Relaxed structures: P3221 SiO2(01-11) on R-3c AlF3(10-14)

2 cells of SiO2(01-11) on 2 of AlF3(10-14), with [2-1-10] along [1-210]; the film is strained by +1.2% and −1.6% in the plane and +0.4% along its normal. The learned potential PET-MAD placed the film on the substrate, for up to three pairs of terminations. DFT then relaxed up to 6 Å on each side of the interface, with the rest of the substrate held and the rest of the film rigid, and the same atoms of each slab alone.

The strained slab of P3221 SiO2(01-11) alone (72 O and 36 Si atoms), relaxed in r2SCAN+rVV10:
108
Lattice="4.7951 0 0 0 13.851 0 0 0 33.6" pbc="T T F"
O 4.306 6.569 7.345
O 1.866 13.456 7.354
O 2.449 8.52 8.149
O 0.041 1.591 8.156
Si 1.008 0.259 8.434
O 2.845 3.418 8.353
Si 3.423 7.193 8.422
O 0.462 10.353 8.359
Si 1.88 4.617 8.701
Si 4.287 11.54 8.728
O 0.409 4.148 8.893
O 2.819 11.066 8.92
Si 4.252 2.82 8.956
O 2.265 6.075 9.038
Si 1.863 9.742 8.96
O 4.646 13.004 9.07
O 1.76 0.7 9.849
O 4.153 7.622 9.851
O 4.061 2.541 10.533
O 1.66 9.448 10.534
Si 1.764 0.304 11.394
Si 4.151 7.229 11.396
O 2.288 4.214 11.487
O 4.695 11.14 11.487
O 0.284 5.923 11.697
O 2.693 12.848 11.692
Si 3.181 2.879 11.836
Si 0.783 9.799 11.836
O 2.689 6.838 11.946
O 0.307 13.761 11.956
O 2.252 1.617 12.216
Si 1.755 5.569 12.246
O 4.639 8.543 12.218
Si 4.162 12.495 12.246
O 4.153 3.134 13.092
O 1.756 10.06 13.092
O 1.755 5.308 13.84
O 4.153 12.233 13.84
Si 4.164 2.889 14.689
Si 1.767 9.815 14.689
O 4.69 6.839 14.866
O 2.293 13.765 14.866
O 0.291 1.605 15.029
O 2.688 8.531 15.029
Si 0.821 5.538 15.133
Si 3.219 12.464 15.133
O 2.689 2.544 15.235
O 0.292 9.469 15.235
O 4.695 4.235 15.403
O 2.297 11.161 15.403
Si 1.765 1.262 15.576
Si 4.163 8.188 15.576
O 1.756 5.771 16.426
O 4.153 12.697 16.426
O 1.755 1.019 17.174
O 4.153 7.945 17.174
Si 1.767 5.526 18.023
Si 4.164 12.452 18.023
O 4.69 2.551 18.2
O 2.293 9.476 18.2
O 2.688 4.242 18.363
O 0.291 11.168 18.363
Si 0.821 1.25 18.467
Si 3.219 8.175 18.467
O 0.292 5.181 18.568
O 2.689 12.106 18.568
O 2.297 6.872 18.736
O 4.695 13.798 18.736
Si 4.163 3.9 18.91
Si 1.765 10.825 18.91
O 1.756 1.483 19.759
O 4.153 8.409 19.759
O 4.153 3.656 20.507
O 1.755 10.582 20.507
Si 1.777 1.217 21.35
Si 4.174 8.142 21.35
O 2.235 5.162 21.39
O 4.632 12.087 21.39
O 0.325 6.886 21.647
O 2.722 13.812 21.647
Si 3.189 3.92 21.762
Si 0.792 10.845 21.762
O 0.316 0.859 21.915
O 2.713 7.785 21.915
O 2.308 2.568 22.16
Si 1.776 6.484 22.215
O 4.705 9.493 22.16
Si 4.174 13.41 22.215
O 4.101 4.288 23.028
O 1.703 11.213 23.028
O 1.785 6.106 23.763
O 4.183 13.031 23.763
O 2.281 0.715 24.547
O 4.679 7.64 24.547
O 0.396 2.618 24.645
Si 4.27 3.972 24.6
O 2.793 9.543 24.645
Si 1.872 10.897 24.6
Si 1.896 2.201 24.718
Si 4.293 9.126 24.718
O 2.841 3.39 25.147
O 0.443 10.316 25.147
Si 1.018 6.508 25.182
Si 3.416 13.434 25.182
O 0.05 5.179 25.432
O 2.448 12.105 25.432
O 4.26 0.158 26.316
O 1.863 7.083 26.316

The interface (32 Al, 96 F, 72 O and 36 Si atoms), relaxed in r2SCAN+rVV10:
236
Lattice="4.7951 0 0 0 13.851 0 0 0 53.76" pbc="T T F"
F 2.829 4.644 6.94
F 2.829 11.57 6.94
F 1.798 1.222 7.003
F 1.798 8.148 7.003
Al 2.382 1.036 8.526
Al 2.395 4.487 8.512
Al 2.382 7.962 8.526
Al 2.395 11.413 8.512
F 2.905 2.762 8.644
F 1.914 6.228 8.647
F 2.905 9.688 8.644
F 1.914 13.153 8.647
F 3.902 0.614 9.377
F 0.896 4.067 9.378
F 3.902 7.539 9.377
F 0.896 10.992 9.378
F 1.41 1.339 9.984
F 3.389 4.794 9.958
F 1.41 8.264 9.984
F 3.389 11.719 9.958
Al 4.785 0.865 10.945
Al 0.007 4.33 10.941
Al 4.785 7.79 10.945
Al 0.007 11.255 10.941
F 4.296 2.599 10.975
F 0.505 6.067 10.964
F 4.296 9.525 10.975
F 0.505 12.992 10.964
F 3.327 0.437 11.908
F 1.463 3.915 11.916
F 3.327 7.362 11.908
F 1.463 10.84 11.916
F 0.936 1.125 12.459
F 3.845 4.593 12.45
F 0.936 8.051 12.459
F 3.845 11.519 12.45
Al 2.398 0.713 13.437
F 2.882 2.445 13.437
Al 2.398 4.176 13.437
F 1.913 5.907 13.437
Al 2.398 7.639 13.437
F 2.882 9.37 13.437
Al 2.398 11.101 13.437
F 1.913 12.833 13.437
F 3.839 0.306 14.432
F 0.957 3.769 14.432
F 3.839 7.232 14.432
F 0.957 10.695 14.432
F 1.441 0.977 14.936
F 3.354 4.44 14.936
F 1.441 7.903 14.936
F 3.354 11.366 14.936
Al 0 0.571 15.931
F 4.311 2.302 15.931
Al 0 4.033 15.931
F 0.484 5.765 15.931
Al 0 7.496 15.931
F 4.311 9.227 15.931
Al 0 10.959 15.931
F 0.484 12.69 15.931
F 3.354 0.164 16.926
F 1.441 3.627 16.926
F 3.354 7.089 16.926
F 1.441 10.552 16.926
F 0.957 0.835 17.43
F 3.839 4.298 17.43
F 0.957 7.76 17.43
F 3.839 11.223 17.43
Al 2.398 0.428 18.426
F 2.882 2.159 18.426
Al 2.398 3.891 18.426
F 1.913 5.622 18.426
Al 2.398 7.354 18.426
F 2.882 9.085 18.426
Al 2.398 10.816 18.426
F 1.913 12.548 18.426
F 3.839 0.021 19.421
F 0.957 3.484 19.421
F 3.839 6.947 19.421
F 0.957 10.409 19.421
F 1.441 0.692 19.925
F 3.354 4.155 19.925
F 1.441 7.618 19.925
F 3.354 11.08 19.925
Al 0 0.285 20.92
F 4.311 2.017 20.92
Al 0 3.748 20.92
F 0.484 5.479 20.92
Al 0 7.211 20.92
F 4.311 8.942 20.92
Al 0 10.674 20.92
F 0.484 12.405 20.92
F 3.31 6.798 21.846
F 3.341 13.721 21.86
F 1.395 3.349 22.013
F 1.358 10.314 22.035
F 0.967 0.557 22.398
F 3.826 4.044 22.403
F 0.93 7.445 22.413
F 3.793 10.918 22.447
Al 2.438 0.19 23.351
F 2.92 1.914 23.353
F 1.943 5.329 23.442
Al 2.405 7.06 23.362
F 2.769 8.806 23.386
Al 2.459 3.627 23.483
Al 2.356 10.546 23.528
F 2.021 12.308 23.491
F 3.953 6.768 24.237
F 3.915 13.751 24.314
F 1.166 3.194 24.673
F 0.933 10.501 24.708
F 1.494 0.45 24.831
F 3.573 3.919 24.892
F 1.541 7.263 24.89
F 3.296 10.437 25.052
Al 0.063 0.141 25.803
Al 0.015 6.963 25.764
F 4.2 1.775 25.957
F 0.629 5.295 26.003
Al 0.103 3.525 26.096
F 0.195 8.691 26.137
F 4.319 12.318 26.139
Al 4.631 10.486 26.229
F 3.436 6.795 26.712
F 1.019 0.1 27.17
F 1.401 11.334 27.209
F 3.628 4.397 27.341
O 1.04 3.078 27.527
O 3.864 10.131 27.766
O 2.861 13.081 28.604
O 0.237 6.362 28.66
O 2.117 8.22 28.674
Si 1.688 12.01 28.706
O 4.314 1.361 28.844
Si 3.97 5.148 28.774
Si 0.534 2.618 28.98
Si 3.065 9.517 28.996
O 2.585 5.656 29.332
Si 1.573 6.904 29.422
O 0.412 12.643 29.377
O 2.066 10.695 29.539
Si 4.051 13.757 29.454
O 4.504 3.897 29.612
O 1.583 2.264 30.179
O 3.975 9.111 30.281
O 3.798 0.114 31.017
O 1.357 7.177 30.992
Si 1.525 2.538 31.79
Si 3.884 9.441 31.869
O 4.406 5.535 32.037
O 1.978 12.438 32.046
O 2.437 3.818 32.162
O 4.78 10.741 32.206
O 0.047 2.894 32.333
Si 0.512 6.843 32.325
Si 2.904 13.732 32.32
O 2.389 9.794 32.353
O 2.001 1.201 32.563
Si 3.909 4.156 32.718
O 4.379 8.123 32.663
Si 1.472 11.071 32.726
O 1.49 6.564 33.575
O 3.888 13.489 33.575
O 3.887 4.391 34.323
O 1.49 11.316 34.323
Si 1.501 6.809 35.173
Si 3.899 13.735 35.173
O 2.027 2.859 35.349
O 4.425 9.784 35.349
O 0.025 1.167 35.512
O 2.423 8.093 35.512
Si 2.954 4.16 35.616
Si 0.556 11.085 35.616
O 2.424 0.229 35.718
O 0.026 7.154 35.718
O 2.032 5.463 35.886
O 4.43 12.388 35.886
Si 1.5 1.51 36.059
Si 3.897 8.436 36.059
O 3.888 3.927 36.909
O 1.49 10.852 36.909
O 1.49 1.753 37.657
O 3.887 8.679 37.657
Si 3.899 4.172 38.506
Si 1.501 11.097 38.506
O 4.425 0.222 38.683
O 2.027 7.147 38.683
O 0.025 5.456 38.846
O 2.423 12.381 38.846
Si 0.556 1.523 38.95
Si 2.954 8.448 38.95
O 2.424 4.517 39.052
O 0.026 11.443 39.052
O 4.43 2.826 39.219
O 2.032 9.751 39.219
Si 1.5 5.799 39.393
Si 3.897 12.724 39.393
O 1.49 1.29 40.242
O 3.888 8.215 40.242
O 1.49 6.042 40.991
O 3.887 12.967 40.991
Si 1.511 1.556 41.833
Si 3.909 8.482 41.833
O 4.367 4.537 41.874
O 1.969 11.462 41.874
O 2.457 2.812 42.13
O 0.059 9.738 42.13
Si 0.526 5.778 42.245
Si 2.924 12.704 42.245
O 0.05 1.913 42.398
O 2.448 8.839 42.398
O 2.042 0.205 42.643
O 4.44 7.13 42.643
Si 3.908 3.214 42.699
Si 1.511 10.14 42.699
O 1.438 5.41 43.511
O 3.835 12.336 43.511
O 3.918 3.593 44.246
O 1.52 10.518 44.246
O 2.016 2.058 45.031
O 4.413 8.983 45.031
O 0.13 0.155 45.128
Si 1.607 5.727 45.083
O 2.528 7.081 45.128
Si 4.004 12.652 45.083
Si 1.631 0.572 45.201
Si 4.028 7.497 45.201
O 0.178 6.308 45.63
O 2.575 13.233 45.63
Si 3.15 3.19 45.665
Si 0.753 10.115 45.665
O 2.182 4.519 45.915
O 4.58 11.444 45.915
O 3.995 2.615 46.799
O 1.597 9.541 46.799

The interface (32 Al, 96 F, 72 O and 36 Si atoms), relaxed in r2SCAN+rVV10:
236
Lattice="4.7951 0 0 0 13.851 0 0 0 53.76" pbc="T T F"
F 2.07 1.108 6.929
F 2.07 8.033 6.929
F 3.202 4.782 7.166
F 3.202 11.707 7.166
Al 2.38 1 8.54
Al 2.38 7.926 8.54
Al 2.411 4.502 8.596
Al 2.411 11.427 8.596
F 2.834 2.754 8.66
F 1.82 6.205 8.68
F 2.834 9.68 8.66
F 1.82 13.13 8.68
F 3.875 0.606 9.435
F 0.88 4.073 9.434
F 3.875 7.532 9.435
F 0.88 10.998 9.434
F 1.381 1.327 9.987
F 1.381 8.252 9.987
F 3.361 4.785 10.066
F 3.361 11.711 10.066
Al 4.777 0.862 10.999
F 4.283 2.594 11.018
Al 0.012 4.321 11.01
F 0.49 6.06 11.031
Al 4.777 7.787 10.999
F 4.283 9.52 11.018
Al 0.012 11.247 11.01
F 0.49 12.986 11.031
F 3.314 0.455 11.967
F 1.481 3.909 11.968
F 3.314 7.38 11.967
F 1.481 10.834 11.968
F 0.957 1.135 12.497
F 3.853 4.587 12.523
F 0.957 8.061 12.497
F 3.853 11.512 12.523
Al 2.398 0.713 13.503
F 2.882 2.445 13.503
Al 2.398 4.176 13.503
F 1.913 5.907 13.503
Al 2.398 7.639 13.503
F 2.882 9.37 13.503
Al 2.398 11.101 13.503
F 1.913 12.833 13.503
F 3.839 0.306 14.498
F 0.957 3.769 14.498
F 3.839 7.232 14.498
F 0.957 10.695 14.498
F 1.441 0.977 15.002
F 3.354 4.44 15.002
F 1.441 7.903 15.002
F 3.354 11.366 15.002
Al 0 0.571 15.997
F 4.311 2.302 15.997
Al 0 4.033 15.997
F 0.484 5.765 15.997
Al 0 7.496 15.997
F 4.311 9.227 15.997
Al 0 10.959 15.997
F 0.484 12.69 15.997
F 3.354 0.164 16.992
F 1.441 3.627 16.992
F 3.354 7.089 16.992
F 1.441 10.552 16.992
F 0.957 0.835 17.496
F 3.839 4.298 17.496
F 0.957 7.76 17.496
F 3.839 11.223 17.496
Al 2.398 0.428 18.492
F 2.882 2.159 18.492
Al 2.398 3.891 18.492
F 1.913 5.622 18.492
Al 2.398 7.354 18.492
F 2.882 9.085 18.492
Al 2.398 10.816 18.492
F 1.913 12.548 18.492
F 3.839 0.021 19.487
F 0.957 3.484 19.487
F 3.839 6.947 19.487
F 0.957 10.409 19.487
F 1.441 0.692 19.991
F 3.354 4.155 19.991
F 1.441 7.618 19.991
F 3.354 11.08 19.991
Al 0 0.285 20.986
F 4.311 2.017 20.986
Al 0 3.748 20.986
F 0.484 5.479 20.986
Al 0 7.211 20.986
F 4.311 8.942 20.986
Al 0 10.674 20.986
F 0.484 12.405 20.986
F 1.5 3.353 21.918
F 1.458 10.257 21.938
F 3.373 13.707 21.985
F 3.4 6.829 22.107
F 0.962 0.541 22.499
F 3.898 4.044 22.49
F 0.973 7.508 22.458
F 3.842 10.914 22.517
F 2.922 1.884 23.433
Al 2.467 3.622 23.438
Al 2.434 0.155 23.477
F 1.901 5.326 23.457
Al 2.346 10.518 23.453
F 1.916 12.261 23.462
Al 2.281 7.071 23.59
F 2.828 8.798 23.563
F 0.977 3.24 24.288
F 0.828 10.047 24.344
F 3.836 13.653 24.539
F 3.518 6.621 24.789
F 1.553 0.378 25.01
F 3.417 3.845 24.983
F 1.119 7.314 24.969
F 3.128 10.794 25.055
F 0.254 12.098 25.729
F 4.479 1.768 25.821
Al 0.187 3.473 25.828
Al 4.674 10.355 25.777
Al 0.145 0.04 25.981
F 4.014 8.701 26.012
F 0.356 5.224 26.107
Al 4.526 6.933 26.253
F 1.495 3.12 26.81
F 0.85 10.225 27.121
F 1.055 7.825 27.339
F 3.016 1.138 27.458
O 0.599 13.72 27.634
O 3.548 6.476 27.665
O 2.747 9.579 28.536
O 4.421 3.023 28.748
O 1.676 4.832 28.739
Si 1.474 8.633 28.739
O 4.038 11.794 28.755
Si 3.385 1.761 28.876
Si 2.739 6.047 28.987
Si 0.08 13.166 29.038
O 2.005 2.247 29.484
Si 1.033 3.532 29.45
O 0.288 9.367 29.49
Si 3.817 10.36 29.46
O 1.872 7.318 29.556
O 3.952 0.497 29.694
O 1.154 12.81 30.207
O 3.634 5.675 30.295
O 0.876 3.879 31.013
O 3.414 10.596 30.987
Si 1.12 13.041 31.824
Si 3.501 6.063 31.875
O 4.005 2.171 32.048
O 1.607 9.073 32.059
O 2.027 0.464 32.201
O 4.402 7.369 32.197
Si 2.528 10.37 32.313
Si 0.086 3.494 32.358
O 2.01 6.44 32.352
O 4.435 13.377 32.37
O 1.617 11.686 32.546
Si 3.506 0.799 32.738
O 3.947 4.763 32.73
Si 1.088 7.707 32.738
O 1.089 3.21 33.589
O 3.487 10.135 33.589
O 3.486 1.037 34.337
O 1.089 7.962 34.337
Si 1.1 3.455 35.186
Si 3.498 10.381 35.186
O 4.024 6.431 35.363
O 1.626 13.356 35.363
O 2.022 4.739 35.526
O 4.419 11.664 35.526
Si 2.552 0.806 35.63
Si 0.155 7.731 35.63
O 4.42 3.801 35.732
O 2.023 10.726 35.732
O 1.631 2.109 35.9
O 4.029 9.034 35.9
Si 3.496 5.082 36.073
Si 1.099 12.007 36.073
O 3.487 0.573 36.922
O 1.089 7.498 36.922
O 3.486 5.325 37.671
O 1.089 12.251 37.671
Si 3.498 0.818 38.52
Si 1.1 7.744 38.52
O 1.626 3.793 38.697
O 4.024 10.719 38.697
O 4.419 2.102 38.859
O 2.022 9.027 38.859
Si 2.552 5.094 38.964
Si 0.155 12.02 38.964
O 2.023 1.163 39.065
O 4.42 8.089 39.065
O 1.631 6.397 39.233
O 4.029 13.323 39.233
Si 1.099 2.445 39.407
Si 3.496 9.37 39.407
O 3.487 4.861 40.256
O 1.089 11.787 40.256
O 1.089 2.688 41.004
O 3.486 9.614 41.004
Si 3.508 5.128 41.846
Si 1.11 12.053 41.846
O 3.966 1.182 41.888
O 1.568 8.108 41.888
O 4.453 6.384 42.144
O 2.056 13.309 42.144
Si 0.125 2.424 42.259
Si 2.523 9.35 42.259
O 2.047 5.485 42.412
O 4.444 12.411 42.412
O 4.039 3.776 42.657
Si 1.11 6.786 42.712
O 1.641 10.702 42.657
Si 3.507 13.711 42.712
O 1.037 2.056 43.525
O 3.434 8.982 43.525
O 3.516 0.239 44.26
O 1.119 7.164 44.26
O 4.012 5.629 45.044
O 1.615 12.555 45.044
Si 1.206 2.373 45.097
O 2.127 3.727 45.142
Si 3.603 9.298 45.097
O 4.524 10.652 45.142
Si 3.627 4.143 45.215
Si 1.229 11.069 45.215
O 4.572 2.954 45.644
O 2.174 9.879 45.644
Si 0.351 6.761 45.679
Si 2.749 13.687 45.679
O 1.781 1.165 45.929
O 4.179 8.091 45.929
O 1.196 6.187 46.813
O 3.594 13.112 46.813
